Relaxed surfaces of V2O5 (P42/mbc)

Miller indices refer to the conventional cell with roughly a = 9.3 Å, c = 9.1 Å. A slab's termination, or an adsorbate's site, needn't be the most stable one. Unless it was free, the lattice is the bulk crystal's, which may come from another functional.

A (111) slab (80 O and 32 V atoms), relaxed in r2SCAN+U with the first 52 atoms held:
112
Lattice="13.1595 0 0 6.2878 11.5601 0 0 0 26.0797" pbc="T T F"
O 9.011 4.882 9.422
O 15.164 5.588 9.414
O 15.032 8.991 9.439
O 3.522 0.472 9.816
O 0.74 0.496 9.901
V 12.026 0.518 9.912
O 2.147 2.898 9.893
V 3.058 4.535 9.91
O 4.617 5.514 10.24
O 14.337 11.295 10.238
V 2.156 1.281 10.438
V 8.736 1.281 10.438
V 5.3 7.061 10.438
V 11.879 7.061 10.438
O 10.422 1.145 10.639
O 6.986 6.922 10.636
V 8.591 7.824 10.966
O 10.464 7.842 10.983
O 13.246 7.929 10.975
V 14.122 9.586 10.965
O 11.937 5.474 11.06
O 18.401 10.994 11.437
O 5.441 2.76 11.455
O 8.168 9.252 11.462
O 8.053 2.014 11.816
O 2.842 4.459 11.766
O 4.614 7.796 11.814
O 12.562 10.24 11.764
O 2.214 1.26 12.143
O 12.446 3.003 12.118
O 15.174 9.494 12.125
O 8.678 6.78 12.52
V 6.493 2.668 12.615
O 7.369 4.325 12.605
O 10.151 4.413 12.597
V 12.024 4.43 12.614
O 13.629 5.332 12.944
O 10.193 11.109 12.941
V 8.736 5.193 13.142
V 15.315 5.193 13.142
V 11.879 10.973 13.142
V 18.459 10.973 13.142
O 6.278 0.959 13.342
O 15.998 6.74 13.34
O 0.427 0.198 13.679
V 2.301 0.176 13.668
V 4.398 7.719 13.67
O 5.309 9.357 13.687
O 10.805 0.222 13.764
O 5.583 3.263 14.141
O 5.45 6.666 14.166
O 11.604 7.372 14.158
O 4.88 3.489 5.973
O 11.988 6.667 6.027
O 12.219 2.288 6.295
O 8.96 8.056 6.48
O 5.45 7.112 6.635
O 16.728 9.031 6.992
O 14.18 9.975 7.084
O 10.041 3.593 7.302
V 12.809 6.361 7.325
O 14.34 7.251 7.265
O 6.737 9.392 7.326
V 5.206 8.473 7.377
V 11.789 3.127 7.548
V 5.278 3.195 7.458
O 9.501 10.534 7.528
O 12.805 4.61 7.597
V 8.478 9.024 7.618
O 5.153 1.395 7.678
O 6.934 3.942 7.706
V 15.076 8.836 7.691
V 8.608 3.821 8.302
V 10.724 11.483 8.364
O 4.044 3.89 8.476
O 11.86 7.032 8.711
O 17.902 11.038 8.817
O 11.852 10.509 8.881
O 12.037 2.14 8.974
O 8.419 2.21 9.029
O 4.964 8.071 9.098
O 8.661 8.173 9.133
O 11.954 4.081 14.447
O 2.493 4.184 14.482
O 12.197 10.044 14.551
O 8.578 10.115 14.606
O 8.761 1.746 14.695
O 2.713 1.217 14.762
O 8.755 5.221 14.869
O 16.571 8.365 15.104
V 9.89 0.773 15.215
V 12.007 8.433 15.278
V 5.54 3.418 15.889
O 13.681 8.312 15.874
O 15.46 10.86 15.9
V 12.138 3.229 15.962
O 7.81 7.644 15.983
V 8.826 9.127 16.032
O 11.112 1.721 16.052
V 15.337 9.06 16.121
V 2.249 3.778 16.202
O 13.878 2.858 16.251
O 6.275 5.004 16.315
V 7.806 5.893 16.255
O 10.574 8.662 16.278
O 6.437 2.279 16.495
O 3.888 3.221 16.588
O 15.163 5.138 16.946
O 11.659 4.197 17.1
O 8.395 9.966 17.285
O 8.627 5.586 17.553
O 15.734 8.768 17.607
